Relaxed structures from a DFT study of these cases:
- Pd (Fm-3m)
- pseudomorphic Pd on Mo(100)

They can include metastable forms and reference structures, such as a clean host or a free molecule. Learned potentials proposed many of the starting structures, and made any amorphous part.

Whole layers (Mo10Pd, net moment 1 μB), relaxed in r2SCAN+rVV10 with the first 2 atoms held:
11
Lattice="3.1433 0 0 0 3.1433 0 0 0 36.1" pbc="T T F"
Mo 0 0 2
Mo 1.572 1.572 3.572
Mo 0 0 5.128
Mo 1.572 1.572 6.702
Mo 0 0 8.283
Mo 1.572 1.572 9.839
Mo 0 0 11.426
Mo 1.572 1.572 12.982
Mo 0.001 0.001 14.578
Mo 1.572 1.572 16.024
Pd 0.001 0.001 17.591

Whole layers (Mo10Pd), relaxed in PBEsol with the first 2 atoms held:
11
Lattice="3.1296 0 0 0 3.1296 0 0 0 35.9426" pbc="T T F"
Mo 0 0 1.991
Mo 1.565 1.565 3.556
Mo 0 0 5.1
Mo 1.565 1.565 6.671
Mo 0.001 0.001 8.24
Mo 1.566 1.566 9.792
Mo 0.002 0.002 11.367
Mo 1.567 1.567 12.93
Mo 0.003 0.003 14.505
Mo 1.567 1.567 15.955
Pd 0.003 0.003 17.498

Whole layers (Mo10Pd), relaxed in rev-vdW-DF2 with the first 2 atoms held:
11
Lattice="3.1486 0 0 0 3.1486 0 0 0 36.161" pbc="T T F"
Mo 0 0 2.003
Mo 1.574 1.574 3.578
Mo 0 0 5.136
Mo 1.575 1.575 6.712
Mo 0.001 0.001 8.294
Mo 1.576 1.576 9.851
Mo 0.002 0.002 11.44
Mo 1.577 1.577 13.006
Mo 0.003 0.003 14.597
Mo 1.577 1.577 16.051
Pd 0.003 0.003 17.632

Whole layers (Mo10Pd), relaxed in RPBE with the first 2 atoms held:
11
Lattice="3.1749 0 0 0 3.1749 0 0 0 36.4628" pbc="T T F"
Mo 0 0 2.02
Mo 1.587 1.587 3.608
Mo 0 0 5.181
Mo 1.587 1.587 6.768
Mo 0 0 8.364
Mo 1.588 1.588 9.934
Mo 0 0 11.538
Mo 1.588 1.588 13.112
Mo 0 0 14.722
Mo 1.587 1.587 16.182
Pd 0 0 17.808

Whole layers (Mo10Pd2), relaxed in PBEsol with the first 2 atoms held:
12
Lattice="3.1296 0 0 0 3.1296 0 0 0 35.9426" pbc="T T F"
Mo 0 0 1.991
Mo 1.565 1.565 3.556
Mo 3.129 3.129 5.094
Mo 1.564 1.564 6.674
Mo 3.128 3.128 8.231
Mo 1.562 1.562 9.8
Mo 3.126 3.126 11.352
Mo 1.561 1.561 12.946
Mo 3.126 3.126 14.492
Mo 1.561 1.561 16.018
Pd 3.126 3.126 17.412
Pd 1.561 1.561 18.902

Whole layers (Mo10Pd2), relaxed in rev-vdW-DF2 with the first 2 atoms held:
12
Lattice="3.1486 0 0 0 3.1486 0 0 0 36.161" pbc="T T F"
Mo 0 0 2.003
Mo 1.574 1.574 3.578
Mo 0 0 5.129
Mo 1.573 1.573 6.715
Mo 3.147 3.147 8.284
Mo 1.573 1.573 9.86
Mo 3.146 3.146 11.424
Mo 1.572 1.572 13.023
Mo 3.145 3.145 14.583
Mo 1.571 1.571 16.111
Pd 3.145 3.145 17.531
Pd 1.571 1.571 19.058

Whole layers (Mo10Pd2), relaxed in RPBE with the first 2 atoms held:
12
Lattice="3.1749 0 0 0 3.1749 0 0 0 36.4628" pbc="T T F"
Mo 0 0 2.02
Mo 1.587 1.587 3.608
Mo 0 0 5.174
Mo 1.588 1.588 6.771
Mo 0.001 0.001 8.354
Mo 1.589 1.589 9.942
Mo 0.001 0.001 11.522
Mo 1.589 1.589 13.13
Mo 0.002 0.002 14.707
Mo 1.59 1.59 16.239
Pd 0.002 0.002 17.692
Pd 1.59 1.59 19.267

Whole layers (Mo10Pd2, net moment 1.1 μB), relaxed in r2SCAN+rVV10 with the first 2 atoms held:
12
Lattice="3.1433 0 0 0 3.1433 0 0 0 36.1" pbc="T T F"
Mo 0 0 2
Mo 1.572 1.572 3.572
Mo 0 0 5.122
Mo 1.572 1.572 6.705
Mo 0 0 8.275
Mo 1.572 1.573 9.847
Mo 0 3.143 11.412
Mo 1.572 1.572 13
Mo 0 3.142 14.566
Mo 1.572 1.574 16.087
Pd 0 0.001 17.495
Pd 1.572 1.572 19

Whole layers (Mo10Pd2, net moment 0.9 μB), relaxed in r2SCAN+rVV10 with the first 2 atoms held:
12
Lattice="3.1433 0 0 0 3.1433 0 0 0 36.1" pbc="T T F"
Mo 0 0 2
Mo 1.572 1.572 3.572
Mo 3.143 0 5.13
Mo 1.57 1.572 6.7
Mo 3.141 0 8.285
Mo 1.568 1.572 9.84
Mo 3.139 0 11.425
Mo 1.567 1.572 12.976
Mo 3.138 0 14.577
Mo 1.566 1.572 16.06
Pd 3.137 1.572 18.07
Pd 1.565 1.572 20.201

Whole layers (Mo10Pd3), relaxed in PBEsol with the first 2 atoms held:
13
Lattice="3.1296 0 0 0 3.1296 0 0 0 35.9426" pbc="T T F"
Mo 0 0 1.991
Mo 1.565 1.565 3.556
Mo 0 0 5.098
Mo 1.564 1.564 6.673
Mo 3.129 3.129 8.235
Mo 1.564 1.564 9.796
Mo 3.128 3.128 11.358
Mo 1.563 1.563 12.939
Mo 3.128 3.128 14.499
Mo 1.563 1.563 15.987
Pd 3.127 3.127 17.437
Pd 1.562 1.562 18.945
Pd 3.127 3.127 20.41

Whole layers (Mo10Pd3), relaxed in rev-vdW-DF2 with the first 2 atoms held:
13
Lattice="3.1486 0 0 0 3.1486 0 0 0 36.161" pbc="T T F"
Mo 0 0 2.003
Mo 1.574 1.574 3.578
Mo 0 0 5.133
Mo 1.574 1.574 6.714
Mo 0 0 8.289
Mo 1.574 1.574 9.856
Mo 0 0 11.431
Mo 1.574 1.574 13.018
Mo 3.148 3.148 14.592
Mo 1.574 1.574 16.082
Pd 3.148 3.148 17.557
Pd 1.574 1.574 19.097
Pd 3.148 3.148 20.601

Whole layers (Mo10Pd3), relaxed in RPBE with the first 2 atoms held:
13
Lattice="3.1749 0 0 0 3.1749 0 0 0 36.4628" pbc="T T F"
Mo 0 0 2.02
Mo 1.587 1.587 3.608
Mo 0 0 5.177
Mo 1.587 1.587 6.77
Mo 0 0 8.359
Mo 1.588 1.588 9.938
Mo 0 0 11.528
Mo 1.588 1.588 13.123
Mo 0 0 14.714
Mo 1.588 1.588 16.211
Pd 0 0 17.721
Pd 1.588 1.588 19.317
Pd 0 0 20.872

Whole layers (Mo10Pd3, net moment 1 μB), relaxed in r2SCAN+rVV10 with the first 2 atoms held:
13
Lattice="3.1433 0 0 0 3.1433 0 0 0 36.1" pbc="T T F"
Mo 0 0 2
Mo 1.572 1.572 3.572
Mo 0 0 5.125
Mo 1.572 1.571 6.704
Mo 0 0 8.278
Mo 1.572 1.571 9.844
Mo 0 0 11.417
Mo 1.572 1.571 12.995
Mo 0 0 14.572
Mo 1.572 1.57 16.061
Pd 0 3.142 17.518
Pd 1.572 1.571 19.03
Pd 0 3.142 20.509

Whole layers (Mo10Pd3, net moment 1.3 μB), relaxed in r2SCAN+rVV10 with the first 2 atoms held:
13
Lattice="3.1433 0 0 0 3.1433 0 0 0 36.1" pbc="T T F"
Mo 0 0 2
Mo 1.572 1.572 3.572
Mo 3.143 0 5.131
Mo 1.571 1.572 6.7
Mo 3.142 0 8.287
Mo 1.57 1.572 9.839
Mo 3.141 0 11.43
Mo 1.569 1.572 12.976
Mo 3.14 0 14.583
Mo 1.568 1.572 16.05
Pd 3.139 1.572 18.092
Pd 1.567 1.572 20.26
Pd 3.138 1.572 22.284

Whole layers (Mo10Pd, net moment 0.8 μB), relaxed in r2SCAN+rVV10 with the first 2 atoms held:
11
Lattice="3.1433 0 0 0 3.1433 0 0 0 36.1" pbc="T T F"
Mo 0 0 2
Mo 1.572 1.572 3.572
Mo 0 0 5.118
Mo 1.572 1.572 6.71
Mo 0.001 0.001 8.271
Mo 1.573 1.573 9.851
Mo 0.001 0.001 11.402
Mo 1.574 1.574 13.01
Mo 0.002 0.002 14.473
Pd 1.574 1.574 16.081
Mo 0.003 0.003 17.389

Whole layers (Mo10Pd), relaxed in PBEsol with the first 2 atoms held:
11
Lattice="3.1296 0 0 0 3.1296 0 0 0 35.9426" pbc="T T F"
Mo 0 0 1.991
Mo 1.565 1.565 3.556
Mo 0 0 5.094
Mo 1.565 1.565 6.679
Mo 0 0 8.231
Mo 1.565 1.565 9.801
Mo 0 0 11.353
Mo 1.565 1.565 12.946
Mo 0 0 14.406
Pd 1.565 1.565 16.023
Mo 0 0 17.345

Whole layers (Mo10Pd), relaxed in rev-vdW-DF2 with the first 2 atoms held:
11
Lattice="3.1486 0 0 0 3.1486 0 0 0 36.161" pbc="T T F"
Mo 0 0 2.003
Mo 1.574 1.574 3.578
Mo 0 0 5.127
Mo 1.574 1.574 6.721
Mo 0 0 8.282
Mo 1.574 1.574 9.862
Mo 0 0 11.422
Mo 1.574 1.574 13.028
Mo 0 0 14.49
Pd 1.574 1.574 16.138
Mo 0 0 17.487

Whole layers (Mo10Pd), relaxed in RPBE with the first 2 atoms held:
11
Lattice="3.1749 0 0 0 3.1749 0 0 0 36.4628" pbc="T T F"
Mo 0 0 2.02
Mo 1.587 1.587 3.608
Mo 0 0 5.17
Mo 1.587 1.587 6.777
Mo 0 0 8.35
Mo 1.587 1.587 9.945
Mo 3.174 3.174 11.514
Mo 1.587 1.587 13.138
Mo 3.174 3.174 14.608
Pd 1.587 1.587 16.296
Mo 3.174 3.174 17.655
